Relaxed structures from a DFT study of the reaction O-H* + TiI4 → O-TiI3* + HI (first ligand exchange) on α-cristobalite SiO2(101) with 4.9 single silanols per nm²

They can include metastable forms, forms that only their symmetry keeps from distorting, and reference structures, such as a clean host or a free molecule. Many lattices were held, and may come from another functional. Learned potentials proposed many of the starting structures, and made any amorphous part.

A slab (16 H, 4 I, 64 O, 32 Si and 1 Ti atoms), relaxed in r2SCAN+rVV10 with the first 40 atoms held:
117
Lattice="12.8567 0 0 -2.0524 12.6918 0 0 0 27.5" pbc="T T F"
H 7.08 2.814 6
H 3.353 5.987 6
H -0.375 9.16 6
H 8.755 12.333 6
H 1.73 0.184 6.474
H 10.859 3.357 6.474
H 7.132 6.53 6.474
H 3.405 9.703 6.474
O 5.86 1.102 7.332
O 2.133 4.275 7.332
O 11.262 7.448 7.332
O 7.535 10.621 7.332
Si 6.589 2.542 7.355
Si 2.862 5.715 7.355
Si -0.866 8.888 7.355
Si 8.264 12.061 7.355
Si 2.254 0.295 7.843
O 9.267 0.518 7.773
Si 11.383 3.467 7.843
O 5.539 3.691 7.773
Si 7.656 6.64 7.843
O 1.812 6.864 7.773
Si 3.929 9.813 7.843
O 10.941 10.037 7.773
O 0 2.816 7.898
O 9.129 5.989 7.898
O 5.402 9.162 7.898
O 1.675 12.335 7.898
Si 5.232 0.017 8.345
O 2.383 1.84 8.29
Si 1.505 3.19 8.345
O 11.512 5.013 8.29
Si 10.634 6.363 8.345
O 7.785 8.186 8.29
Si 6.907 9.536 8.345
O 4.058 11.358 8.29
O 7.806 2.577 8.414
O 4.078 5.75 8.414
O 0.351 8.923 8.414
O 9.481 12.096 8.414
Si 9.109 1.722 8.85
Si 10.774 11.238 8.848
O 10.41 2.677 8.865
Si 5.38 4.894 8.852
O 6.681 5.85 8.864
Si 1.65 8.064 8.852
O 2.951 9.023 8.868
O -0.77 12.185 8.869
O 1.539 3.824 9.826
O 10.684 7.017 9.816
O 6.929 10.18 9.825
O 5.226 0.6 9.857
O 1.454 7.473 10.344
O 10.514 10.67 10.336
O 8.928 1.156 10.35
O 5.208 4.32 10.352
O 0.179 2.086 11.244
O 9.255 5.307 11.19
O 5.474 8.512 11.227
Si 4.622 0.399 11.342
Si 0.903 3.535 11.276
Si 10.023 6.731 11.252
Si 6.279 9.915 11.274
O 1.755 11.688 11.408
O -0.163 4.701 11.62
O 8.984 7.914 11.599
O 5.272 11.124 11.643
O 3.639 1.63 11.687
Si 9.457 1.363 11.869
Si 5.721 4.543 11.875
Si 1.949 7.635 11.876
O -0.346 10.138 11.949
Si 11.043 10.809 11.856
O 10.924 0.726 12.068
O 7.19 3.915 12.1
O 3.433 7.041 12.081
O 5.848 6.112 12.24
O 9.584 2.924 12.265
O 2.043 9.201 12.288
O -1.636 12.353 12.305
O 5.815 0.399 12.434
Si 12.469 1.064 12.376
O 2.067 3.598 12.392
Si 8.735 4.294 12.35
O 11.186 6.739 12.376
Si 4.965 7.459 12.357
O 7.444 9.901 12.392
Si 1.154 10.541 12.368
Si -0.372 5.848 12.748
O 8.414 0.597 12.83
Si 3.408 2.791 12.803
O 4.677 3.79 12.848
O 0.923 6.816 12.821
Si 8.752 9.024 12.756
O 10.024 10.025 12.835
Si 5.116 12.271 12.775
O -0.207 1.76 13.837
O 8.95 5.022 13.796
O 5.109 8.139 13.828
O 1.182 11.072 13.919
H 9.845 4.955 14.163
O -0.741 5.154 14.175
H 8.683 7.358 14.245
H 6.004 8.203 14.188
O 8.425 8.287 14.168
H 0.613 1.572 14.313
O 3.087 2.173 14.263
O 5.029 11.624 14.267
H -0.354 4.289 14.358
H 4.584 10.778 14.397
H 3.827 1.925 14.839
H 6.559 0.315 15.5
I -0.787 8.693 15.62
Ti 0.802 10.676 15.607
I 6.097 1.697 16.247
I -0.329 12.67 16.746
I 2.964 10.01 16.807

A slab (16 H, 4 I, 64 O, 32 Si and 1 Ti atoms), relaxed in r2SCAN+rVV10 with the first 40 atoms held:
117
Lattice="12.8567 0 0 -2.0524 12.6918 0 0 0 27.5" pbc="T T F"
H 7.08 2.814 6
H 3.353 5.987 6
H -0.375 9.16 6
H 8.755 12.333 6
H 1.73 0.184 6.474
H 10.859 3.357 6.474
H 7.132 6.53 6.474
H 3.405 9.703 6.474
O 5.86 1.102 7.332
O 2.133 4.275 7.332
O 11.262 7.448 7.332
O 7.535 10.621 7.332
Si 6.589 2.542 7.355
Si 2.862 5.715 7.355
Si -0.866 8.888 7.355
Si 8.264 12.061 7.355
Si 2.254 0.295 7.843
O 9.267 0.518 7.773
Si 11.383 3.467 7.843
O 5.539 3.691 7.773
Si 7.656 6.64 7.843
O 1.812 6.864 7.773
Si 3.929 9.813 7.843
O 10.941 10.037 7.773
O 0 2.816 7.898
O 9.129 5.989 7.898
O 5.402 9.162 7.898
O 1.675 12.335 7.898
Si 5.232 0.017 8.345
O 2.383 1.84 8.29
Si 1.505 3.19 8.345
O 11.512 5.013 8.29
Si 10.634 6.363 8.345
O 7.785 8.186 8.29
Si 6.907 9.536 8.345
O 4.058 11.358 8.29
O 7.806 2.577 8.414
O 4.078 5.75 8.414
O 0.351 8.923 8.414
O 9.481 12.096 8.414
Si 1.648 8.065 8.85
Si 10.779 11.24 8.85
Si 9.108 1.72 8.853
O 10.41 2.675 8.865
Si 5.377 4.894 8.856
O 6.681 5.847 8.865
O 2.951 9.022 8.868
O -0.768 12.188 8.867
O 1.55 3.866 9.8
O 10.644 7.01 9.823
O 6.969 10.154 9.829
O 5.217 0.584 9.867
O 1.417 7.497 10.343
O 8.921 1.146 10.351
O 5.184 4.33 10.359
O 10.573 10.684 10.352
O 0.158 2.102 11.14
Si 0.871 3.555 11.221
O 5.45 8.535 11.249
O 9.21 5.354 11.263
Si 10.003 6.766 11.283
Si 6.297 9.915 11.271
Si 4.634 0.387 11.356
O 1.802 11.654 11.477
O -0.221 4.691 11.561
O 9.006 7.98 11.648
O 5.313 11.166 11.554
O 3.625 1.593 11.716
Si 9.436 1.37 11.873
Si 5.681 4.544 11.89
Si 1.931 7.598 11.873
Si 11.055 10.883 11.882
O 3.421 7.016 12.007
O 10.916 0.76 12.079
O 7.146 3.906 12.102
O -0.344 10.205 12.08
O 9.543 2.934 12.246
Si 12.462 1.133 12.322
O 2.034 3.609 12.336
O 5.805 6.107 12.281
O -1.616 12.438 12.282
Si 8.685 4.299 12.384
O 11.199 6.754 12.373
Si 4.935 7.466 12.362
O 2.007 9.15 12.361
O 7.423 9.893 12.423
Si 1.179 10.521 12.437
O 5.822 0.394 12.458
Si -0.396 5.809 12.723
O 8.412 0.58 12.844
Si 3.351 2.79 12.786
O 0.935 6.729 12.796
Si 8.781 9.094 12.811
Si 5.125 12.234 12.751
O 4.634 3.768 12.851
O 10.005 10.15 12.85
O -0.186 1.914 13.741
O 5.117 8.075 13.85
O 8.835 4.941 13.865
H 5.031 9.026 14
O 1.307 11.121 14.011
H 0.706 1.867 14.123
O -0.753 5.079 14.131
O 4.963 11.326 14.089
H 1.983 11.823 14.106
O 2.91 2.2 14.23
H -0.503 4.148 14.214
H 9.731 5.067 14.204
O 8.7 8.441 14.283
H 8.07 7.728 14.431
H 3.541 1.75 14.814
H 4.631 11.737 14.901
I -0.337 8.617 15.316
Ti 0.638 10.864 16.086
I 4.75 0.081 16.325
I -1.432 12.316 16.278
I 1.15 10.125 18.501

A slab (16 H, 4 I, 64 O, 32 Si and 1 Ti atoms), relaxed in r2SCAN+rVV10 with the first 40 atoms held:
117
Lattice="12.8567 0 0 -2.0524 12.6918 0 0 0 27.5" pbc="T T F"
H 7.08 2.814 6
H 3.353 5.987 6
H -0.375 9.16 6
H 8.755 12.333 6
H 1.73 0.184 6.474
H 10.859 3.357 6.474
H 7.132 6.53 6.474
H 3.405 9.703 6.474
O 5.86 1.102 7.332
O 2.133 4.275 7.332
O 11.262 7.448 7.332
O 7.535 10.621 7.332
Si 6.589 2.542 7.355
Si 2.862 5.715 7.355
Si -0.866 8.888 7.355
Si 8.264 12.061 7.355
Si 2.254 0.295 7.843
O 9.267 0.518 7.773
Si 11.383 3.467 7.843
O 5.539 3.691 7.773
Si 7.656 6.64 7.843
O 1.812 6.864 7.773
Si 3.929 9.813 7.843
O 10.941 10.037 7.773
O 0 2.816 7.898
O 9.129 5.989 7.898
O 5.402 9.162 7.898
O 1.675 12.335 7.898
Si 5.232 0.017 8.345
O 2.383 1.84 8.29
Si 1.505 3.19 8.345
O 11.512 5.013 8.29
Si 10.634 6.363 8.345
O 7.785 8.186 8.29
Si 6.907 9.536 8.345
O 4.058 11.358 8.29
O 7.806 2.577 8.414
O 4.078 5.75 8.414
O 0.351 8.923 8.414
O 9.481 12.096 8.414
Si 9.108 1.72 8.847
Si 10.777 11.24 8.844
O 10.409 2.675 8.868
Si 5.379 4.894 8.857
O 6.682 5.848 8.864
Si 1.65 8.063 8.854
O 2.952 9.024 8.867
O -0.77 12.188 8.867
O 1.539 3.838 9.817
O 10.64 7 9.83
O 6.962 10.186 9.819
O 5.232 0.609 9.856
O 8.917 1.118 10.338
O 1.461 7.476 10.347
O 10.536 10.666 10.328
O 5.2 4.336 10.364
O 5.54 8.427 11.145
O 0.169 2.121 11.241
Si 6.319 9.838 11.247
Si 4.615 0.385 11.332
Si 0.908 3.562 11.273
O 9.283 5.302 11.293
Si 10.035 6.737 11.304
O 1.788 11.661 11.38
O -0.149 4.729 11.624
O 5.252 11.009 11.621
O 3.642 1.598 11.725
O 9.009 7.924 11.692
Si 9.486 1.311 11.843
Si 11.092 10.838 11.834
Si 5.725 4.51 11.891
Si 1.974 7.636 11.876
O -0.314 10.138 11.934
O 10.955 0.684 12.021
O 7.193 3.87 12.07
O 3.466 7.047 12.052
O -1.566 12.388 12.247
O 9.57 2.86 12.251
O 5.853 6.071 12.31
Si 5.001 7.437 12.321
O 2.079 9.199 12.284
O 5.845 0.365 12.41
Si 12.492 1.067 12.356
O 2.092 3.621 12.365
Si 8.732 4.24 12.393
O 11.233 6.772 12.387
O 7.442 9.87 12.398
Si 1.182 10.534 12.373
Si 5.13 12.221 12.654
O 8.461 0.471 12.803
Si 3.392 2.777 12.825
Si -0.341 5.866 12.769
O 0.973 6.809 12.831
Si 8.803 9.086 12.806
O 10.048 10.11 12.82
O 4.692 3.74 12.86
O 5.187 8.256 13.728
O -0.225 1.74 13.825
O 8.869 4.839 13.887
O 1.23 11.106 13.896
H 9.759 4.958 14.242
O -0.716 5.172 14.189
H 5.974 8.05 14.25
H 4.847 10.443 14.186
O 4.944 11.421 14.166
O 2.999 2.193 14.271
O 8.518 8.496 14.285
H 0.535 1.484 14.367
H -0.293 4.335 14.411
H 3.646 1.707 14.812
H 9.267 8.42 14.889
H 4.336 11.889 14.93
I -0.716 8.803 15.539
Ti 1.039 10.788 15.641
I 5.113 0.214 16.235
I 2.948 9.152 16.443
I -0.663 12.46 16.744

A slab (16 H, 4 I, 64 O, 32 Si and 1 Ti atoms), relaxed in r2SCAN+rVV10 with the first 40 atoms held:
117
Lattice="12.8567 0 0 -2.0524 12.6918 0 0 0 27.5" pbc="T T F"
H 7.08 2.814 6
H 3.353 5.987 6
H -0.375 9.16 6
H 8.755 12.333 6
H 1.73 0.184 6.474
H 10.859 3.357 6.474
H 7.132 6.53 6.474
H 3.405 9.703 6.474
O 5.86 1.102 7.332
O 2.133 4.275 7.332
O 11.262 7.448 7.332
O 7.535 10.621 7.332
Si 6.589 2.542 7.355
Si 2.862 5.715 7.355
Si -0.866 8.888 7.355
Si 8.264 12.061 7.355
Si 2.254 0.295 7.843
O 9.267 0.518 7.773
Si 11.383 3.467 7.843
O 5.539 3.691 7.773
Si 7.656 6.64 7.843
O 1.812 6.864 7.773
Si 3.929 9.813 7.843
O 10.941 10.037 7.773
O 0 2.816 7.898
O 9.129 5.989 7.898
O 5.402 9.162 7.898
O 1.675 12.335 7.898
Si 5.232 0.017 8.345
O 2.383 1.84 8.29
Si 1.505 3.19 8.345
O 11.512 5.013 8.29
Si 10.634 6.363 8.345
O 7.785 8.186 8.29
Si 6.907 9.536 8.345
O 4.058 11.358 8.29
O 7.806 2.577 8.414
O 4.078 5.75 8.414
O 0.351 8.923 8.414
O 9.481 12.096 8.414
Si 1.648 8.065 8.85
Si 10.779 11.24 8.85
Si 9.108 1.72 8.853
O 10.41 2.675 8.865
Si 5.377 4.894 8.856
O 6.681 5.847 8.865
O 2.951 9.022 8.868
O -0.768 12.188 8.867
O 1.549 3.865 9.801
O 10.643 7.01 9.823
O 6.968 10.155 9.828
O 5.217 0.585 9.867
O 1.418 7.497 10.343
O 8.922 1.145 10.351
O 5.184 4.33 10.358
O 10.574 10.684 10.352
O 0.157 2.103 11.143
Si 0.871 3.556 11.222
O 5.451 8.534 11.248
O 9.21 5.354 11.264
Si 10.003 6.767 11.283
Si 6.296 9.916 11.269
Si 4.634 0.389 11.356
O 1.801 11.655 11.476
O -0.22 4.693 11.562
O 9.005 7.98 11.649
O 5.31 11.165 11.553
O 3.625 1.594 11.715
Si 9.436 1.37 11.873
Si 5.682 4.544 11.889
Si 1.931 7.598 11.873
Si 11.055 10.883 11.882
O 3.422 7.017 12.01
O 10.916 0.76 12.08
O 7.146 3.905 12.101
O -0.343 10.206 12.082
O 9.543 2.933 12.245
Si 12.462 1.132 12.325
O 2.035 3.61 12.337
O 5.806 6.107 12.28
O -1.616 12.438 12.283
Si 8.685 4.298 12.384
O 11.198 6.756 12.374
Si 4.937 7.465 12.362
O 2.008 9.151 12.36
O 7.423 9.896 12.421
Si 1.18 10.522 12.438
O 5.821 0.393 12.459
Si -0.396 5.812 12.724
Si 5.124 12.234 12.75
O 8.412 0.578 12.843
Si 3.352 2.791 12.786
O 0.934 6.732 12.797
Si 8.78 9.096 12.811
O 4.635 3.768 12.851
O 10.006 10.149 12.85
O -0.186 1.912 13.745
O 5.123 8.077 13.848
O 8.834 4.939 13.865
H 5.031 9.027 13.999
O 1.313 11.123 14.011
H 0.706 1.863 14.126
O -0.754 5.082 14.132
O 4.964 11.323 14.087
H 1.99 11.825 14.104
O 2.911 2.2 14.229
H -0.501 4.152 14.217
H 9.73 5.067 14.205
O 8.693 8.445 14.283
H 8.049 7.747 14.436
H 3.543 1.751 14.814
H 4.635 11.734 14.901
I -0.349 8.63 15.313
Ti 0.653 10.865 16.084
I 4.763 0.088 16.321
I -1.404 12.333 16.311
I 1.198 10.101 18.482

A slab (16 H, 4 I, 64 O, 32 Si and 1 Ti atoms), relaxed in r2SCAN+rVV10 with the first 40 atoms held:
117
Lattice="12.8567 0 0 -2.0524 12.6918 0 0 0 27.5" pbc="T T F"
H 7.08 2.814 6
H 3.353 5.987 6
H -0.375 9.16 6
H 8.755 12.333 6
H 1.73 0.184 6.474
H 10.859 3.357 6.474
H 7.132 6.53 6.474
H 3.405 9.703 6.474
O 5.86 1.102 7.332
O 2.133 4.275 7.332
O 11.262 7.448 7.332
O 7.535 10.621 7.332
Si 6.589 2.542 7.355
Si 2.862 5.715 7.355
Si -0.866 8.888 7.355
Si 8.264 12.061 7.355
Si 2.254 0.295 7.843
O 9.267 0.518 7.773
Si 11.383 3.467 7.843
O 5.539 3.691 7.773
Si 7.656 6.64 7.843
O 1.812 6.864 7.773
Si 3.929 9.813 7.843
O 10.941 10.037 7.773
O 0 2.816 7.898
O 9.129 5.989 7.898
O 5.402 9.162 7.898
O 1.675 12.335 7.898
Si 5.232 0.017 8.345
O 2.383 1.84 8.29
Si 1.505 3.19 8.345
O 11.512 5.013 8.29
Si 10.634 6.363 8.345
O 7.785 8.186 8.29
Si 6.907 9.536 8.345
O 4.058 11.358 8.29
O 7.806 2.577 8.414
O 4.078 5.75 8.414
O 0.351 8.923 8.414
O 9.481 12.096 8.414
Si 9.108 1.721 8.851
O 10.41 2.677 8.866
Si 5.379 4.894 8.856
O 6.683 5.847 8.865
Si 1.65 8.066 8.854
O 2.954 9.021 8.867
Si 10.776 11.236 8.852
O -0.774 12.189 8.867
O 5.233 0.629 9.841
O 1.53 3.827 9.825
O 10.67 7 9.823
O 6.938 10.187 9.819
O 10.539 10.655 10.34
O 8.928 1.15 10.353
O 5.192 4.339 10.364
O 1.449 7.499 10.354
O 0.13 2.116 11.243
O 9.238 5.299 11.222
O 5.497 8.466 11.174
Si 4.581 0.382 11.297
Si 0.875 3.555 11.271
Si 10.004 6.728 11.261
Si 6.277 9.885 11.252
O 1.711 11.677 11.286
O -0.167 4.741 11.614
O 8.966 7.917 11.595
O 5.23 11.064 11.618
O 3.606 1.613 11.664
Si 9.428 1.343 11.882
Si 5.679 4.537 11.899
Si 1.93 7.683 11.891
Si 11.049 10.817 11.869
O -0.342 10.166 12.025
O 10.899 0.736 12.117
O 7.152 3.923 12.126
O 3.413 7.082 12.097
O 9.518 2.899 12.301
O 5.793 6.098 12.309
Si 4.953 7.475 12.345
O 2.04 9.24 12.316
O -1.657 12.374 12.273
O 5.775 0.362 12.394
Si 12.452 1.08 12.381
O 2.039 3.603 12.391
Si 8.7 4.288 12.378
O 11.162 6.752 12.39
O 7.425 9.899 12.385
Si 1.172 10.605 12.383
Si 5.064 12.232 12.72
O 8.383 0.522 12.808
Si 3.361 2.76 12.786
Si -0.382 5.877 12.753
O 0.899 6.864 12.832
Si 8.742 9.031 12.753
O 10.011 10.032 12.834
O 4.638 3.75 12.853
O -0.181 1.762 13.843
O 8.916 5.008 13.826
O 5.139 8.258 13.767
O 1.314 11.318 13.83
H 4.8 10.485 14.103
H 0.713 1.692 14.208
O 2.983 2.113 14.226
H 9.811 4.943 14.193
O -0.74 5.176 14.178
H 6.013 8.204 14.18
O 8.402 8.292 14.161
O 4.887 11.455 14.181
H 8.703 7.38 14.266
H -0.335 4.322 14.372
H 3.618 1.518 14.644
H 1.696 10.828 14.572
I 6.41 1.674 15.638
I 7.593 11.426 16.023
Ti 5.097 11.977 16.367
I 3.363 9.99 16.567
I 5.183 12.44 18.9

A slab (16 H, 4 I, 64 O, 32 Si and 1 Ti atoms), relaxed in r2SCAN+rVV10 with the first 40 atoms held:
117
Lattice="12.8567 0 0 -2.0524 12.6918 0 0 0 27.5" pbc="T T F"
H 7.08 2.814 6
H 3.353 5.987 6
H -0.375 9.16 6
H 8.755 12.333 6
H 1.73 0.184 6.474
H 10.859 3.357 6.474
H 7.132 6.53 6.474
H 3.405 9.703 6.474
O 5.86 1.102 7.332
O 2.133 4.275 7.332
O 11.262 7.448 7.332
O 7.535 10.621 7.332
Si 6.589 2.542 7.355
Si 2.862 5.715 7.355
Si -0.866 8.888 7.355
Si 8.264 12.061 7.355
Si 2.254 0.295 7.843
O 9.267 0.518 7.773
Si 11.383 3.467 7.843
O 5.539 3.691 7.773
Si 7.656 6.64 7.843
O 1.812 6.864 7.773
Si 3.929 9.813 7.843
O 10.941 10.037 7.773
O 0 2.816 7.898
O 9.129 5.989 7.898
O 5.402 9.162 7.898
O 1.675 12.335 7.898
Si 5.232 0.017 8.345
O 2.383 1.84 8.29
Si 1.505 3.19 8.345
O 11.512 5.013 8.29
Si 10.634 6.363 8.345
O 7.785 8.186 8.29
Si 6.907 9.536 8.345
O 4.058 11.358 8.29
O 7.806 2.577 8.414
O 4.078 5.75 8.414
O 0.351 8.923 8.414
O 9.481 12.096 8.414
Si 9.108 1.72 8.849
Si 10.778 11.238 8.849
O 10.408 2.678 8.866
Si 5.376 4.892 8.856
O 6.682 5.845 8.867
Si 1.65 8.066 8.855
O 2.955 9.02 8.867
O -0.772 12.191 8.866
O 5.257 0.631 9.839
O 1.545 3.837 9.819
O 10.631 6.986 9.837
O 6.94 10.189 9.818
O 8.937 1.126 10.341
O 10.557 10.661 10.339
O 5.169 4.325 10.356
O 1.45 7.507 10.358
O 0.132 2.133 11.217
O 5.557 8.435 11.188
Si 4.613 0.364 11.292
Si 0.892 3.563 11.263
O 9.253 5.309 11.32
Si 10.021 6.734 11.311
Si 6.305 9.869 11.259
O 1.763 11.648 11.266
O -0.14 4.749 11.616
O 5.232 11.025 11.638
O 3.616 1.574 11.661
O 8.998 7.927 11.689
Si 9.454 1.324 11.864
Si 5.687 4.489 11.884
Si 1.958 7.673 11.888
Si 11.093 10.851 11.855
O -0.307 10.178 12.012
O 10.927 0.713 12.093
O 7.153 3.846 12.054
O 3.445 7.069 12.055
O -1.594 12.41 12.242
O 9.54 2.877 12.27
O 5.812 6.047 12.306
Si 4.987 7.431 12.335
O 2.07 9.227 12.332
O 5.801 0.346 12.399
Si 12.473 1.092 12.355
O 2.061 3.585 12.38
Si 8.68 4.241 12.404
O 11.219 6.769 12.394
O 7.464 9.923 12.377
Si 1.211 10.595 12.372
Si 5.093 12.216 12.717
O 8.416 0.496 12.796
Si 3.369 2.724 12.777
Si -0.343 5.876 12.767
O 0.947 6.853 12.844
Si 8.795 9.093 12.791
O 10.052 10.109 12.842
O 4.653 3.705 12.851
O -0.174 1.778 13.819
O 5.157 8.196 13.772
O 1.353 11.331 13.814
O 8.744 4.835 13.905
H 4.829 10.49 14.128
H 0.727 1.733 14.174
O 2.978 2.057 14.209
O -0.672 5.17 14.192
H 5.994 8.044 14.231
O 8.547 8.38 14.229
O 4.938 11.458 14.197
H -0.391 4.256 14.314
H 9.6 5.089 14.267
H 3.501 1.307 14.515
H 1.735 10.845 14.558
H 8.556 8.956 15.002
I 6.482 1.7 15.633
I 7.707 11.528 15.968
Ti 5.171 12.026 16.35
I 3.394 10.082 16.611
I 5.342 12.471 18.882

A slab (16 H, 4 I, 64 O, 32 Si and 1 Ti atoms), relaxed in r2SCAN+rVV10 with the first 40 atoms held:
117
Lattice="12.8567 0 0 -2.0524 12.6918 0 0 0 27.5" pbc="T T F"
H 7.08 2.814 6
H 3.353 5.987 6
H -0.375 9.16 6
H 8.755 12.333 6
H 1.73 0.184 6.474
H 10.859 3.357 6.474
H 7.132 6.53 6.474
H 3.405 9.703 6.474
O 5.86 1.102 7.332
O 2.133 4.275 7.332
O 11.262 7.448 7.332
O 7.535 10.621 7.332
Si 6.589 2.542 7.355
Si 2.862 5.715 7.355
Si -0.866 8.888 7.355
Si 8.264 12.061 7.355
Si 2.254 0.295 7.843
O 9.267 0.518 7.773
Si 11.383 3.467 7.843
O 5.539 3.691 7.773
Si 7.656 6.64 7.843
O 1.812 6.864 7.773
Si 3.929 9.813 7.843
O 10.941 10.037 7.773
O 0 2.816 7.898
O 9.129 5.989 7.898
O 5.402 9.162 7.898
O 1.675 12.335 7.898
Si 5.232 0.017 8.345
O 2.383 1.84 8.29
Si 1.505 3.19 8.345
O 11.512 5.013 8.29
Si 10.634 6.363 8.345
O 7.785 8.186 8.29
Si 6.907 9.536 8.345
O 4.058 11.358 8.29
O 7.806 2.577 8.414
O 4.078 5.75 8.414
O 0.351 8.923 8.414
O 9.481 12.096 8.414
Si 9.106 1.719 8.846
Si 10.777 11.24 8.844
O 10.409 2.673 8.868
Si 5.379 4.894 8.857
O 6.682 5.849 8.864
Si 1.649 8.063 8.854
O 2.952 9.024 8.866
O -0.77 12.188 8.867
O 1.537 3.829 9.821
O 10.644 7 9.83
O 6.963 10.186 9.82
O 5.234 0.611 9.855
O 8.905 1.116 10.333
O 1.461 7.476 10.346
O 10.537 10.666 10.329
O 5.205 4.336 10.363
O 5.542 8.426 11.143
Si 6.322 9.836 11.247
Si 4.617 0.389 11.331
O 0.167 2.129 11.27
Si 0.917 3.564 11.286
O 9.296 5.295 11.288
Si 10.041 6.732 11.303
O 1.785 11.666 11.373
O -0.132 4.74 11.634
O 5.254 11.005 11.625
O 3.648 1.602 11.728
O 9.008 7.915 11.69
Si 9.487 1.301 11.834
Si 11.093 10.833 11.836
Si 5.736 4.512 11.888
Si 1.979 7.64 11.873
O -0.311 10.135 11.934
O 10.953 0.663 11.987
O 3.468 7.043 12.045
O 7.205 3.873 12.066
O 9.579 2.849 12.245
O 5.862 6.073 12.306
Si 5.003 7.434 12.317
O 2.09 9.206 12.275
O -1.569 12.381 12.258
O 5.846 0.362 12.41
Si 12.482 1.057 12.361
O 2.106 3.625 12.372
Si 8.746 4.232 12.389
O 11.236 6.773 12.39
O 7.445 9.865 12.398
Si 1.186 10.536 12.365
Si 5.132 12.219 12.653
O 8.464 0.467 12.802
Si 3.406 2.781 12.832
Si -0.332 5.877 12.775
O 0.977 6.827 12.837
Si 8.804 9.076 12.805
O 10.052 10.097 12.82
O 4.707 3.743 12.859
O 5.182 8.255 13.723
O -0.262 1.722 13.834
O 8.894 4.828 13.883
O 1.236 11.109 13.889
H 9.788 4.917 14.239
O -0.707 5.189 14.198
H 4.838 10.445 14.189
O 4.946 11.422 14.169
O 3.038 2.206 14.285
H 5.956 8.039 14.259
O 8.514 8.484 14.282
H 0.343 1.322 14.475
H -0.238 4.388 14.454
H 3.691 1.726 14.821
H 9.263 8.368 14.877
H 4.345 11.889 14.933
I -0.729 8.84 15.571
Ti 1.042 10.811 15.633
I 5.117 0.205 16.255
I 2.949 9.149 16.403
I -0.67 12.522 16.691

A slab (16 H, 4 I, 64 O, 32 Si and 1 Ti atoms), relaxed in r2SCAN+rVV10 with the first 40 atoms held:
117
Lattice="12.8567 0 0 -2.0524 12.6918 0 0 0 27.5" pbc="T T F"
H 7.08 2.814 6
H 3.353 5.987 6
H -0.375 9.16 6
H 8.755 12.333 6
H 1.73 0.184 6.474
H 10.859 3.357 6.474
H 7.132 6.53 6.474
H 3.405 9.703 6.474
O 5.86 1.102 7.332
O 2.133 4.275 7.332
O 11.262 7.448 7.332
O 7.535 10.621 7.332
Si 6.589 2.542 7.355
Si 2.862 5.715 7.355
Si -0.866 8.888 7.355
Si 8.264 12.061 7.355
Si 2.254 0.294 7.843
O 9.266 0.518 7.774
Si 11.383 3.467 7.843
O 5.539 3.691 7.774
Si 7.656 6.64 7.843
O 1.812 6.864 7.774
Si 3.929 9.813 7.843
O 10.942 10.037 7.774
O 0 2.816 7.898
O 9.129 5.989 7.898
O 5.402 9.162 7.898
O 1.675 12.335 7.898
Si 5.232 0.017 8.345
O 2.383 1.84 8.29
Si 1.505 3.19 8.345
O 11.512 5.013 8.29
Si 10.634 6.363 8.345
O 7.785 8.186 8.29
Si 6.907 9.536 8.345
O 4.058 11.358 8.29
O 7.806 2.577 8.414
O 4.078 5.75 8.414
O 0.351 8.923 8.414
O 9.48 12.096 8.414
Si 9.108 1.72 8.853
O 10.41 2.676 8.866
Si 5.378 4.895 8.859
O 6.683 5.847 8.866
Si 1.645 8.065 8.85
O 2.955 9.015 8.869
Si 10.778 11.238 8.85
O -0.773 12.191 8.866
O 5.243 0.625 9.843
O 1.544 3.832 9.822
O 10.665 7.002 9.823
O 6.959 10.161 9.831
O 1.4 7.493 10.341
O 10.552 10.661 10.338
O 8.928 1.152 10.356
O 5.186 4.362 10.375
O 0.139 2.107 11.213
O 9.253 5.294 11.23
O 5.523 8.449 11.208
Si 4.608 0.354 11.302
Si 0.888 3.542 11.262
Si 10.015 6.726 11.269
Si 6.323 9.859 11.276
O 1.762 11.637 11.284
O -0.159 4.719 11.612
O 8.982 7.912 11.623
O 5.276 11.045 11.626
O 3.616 1.568 11.681
Si 9.437 1.341 11.884
Si 5.67 4.536 11.914
Si 1.913 7.644 11.866
Si 11.075 10.831 11.86
O 3.393 7.008 11.992
O -0.318 10.169 12.008
O 10.912 0.737 12.106
O 7.15 3.934 12.118
O 9.514 2.895 12.309
Si 4.904 7.46 12.328
O 2.048 9.192 12.316
O -1.624 12.389 12.264
O 5.805 0.339 12.397
Si 12.466 1.083 12.362
O 2.051 3.572 12.383
Si 8.699 4.288 12.382
O 5.753 6.087 12.382
O 11.186 6.741 12.382
O 7.457 9.859 12.42
Si 1.201 10.572 12.377
Si 5.095 12.211 12.723
O 8.406 0.51 12.819
Si 3.367 2.726 12.788
Si -0.378 5.848 12.755
O 0.912 6.825 12.838
Si 8.803 9.027 12.795
O 10.037 10.071 12.83
O 4.645 3.715 12.857
O 5.016 8.342 13.701
O -0.171 1.786 13.816
O 8.883 5.003 13.834
O 1.349 11.28 13.827
H 4.911 10.431 14.056
H 0.719 1.709 14.189
O 2.984 2.091 14.234
H 9.783 5.015 14.192
O -0.738 5.136 14.173
O 8.684 8.322 14.242
O 4.912 11.404 14.174
H -0.407 4.241 14.317
H 8.51 7.374 14.265
H 4.648 8.018 14.531
H 3.604 1.474 14.641
H 1.727 10.778 14.563
I 6.414 1.587 15.67
I 7.607 11.377 16.035
Ti 5.108 11.874 16.337
I 3.389 9.824 16.512
I 5.125 12.257 18.887
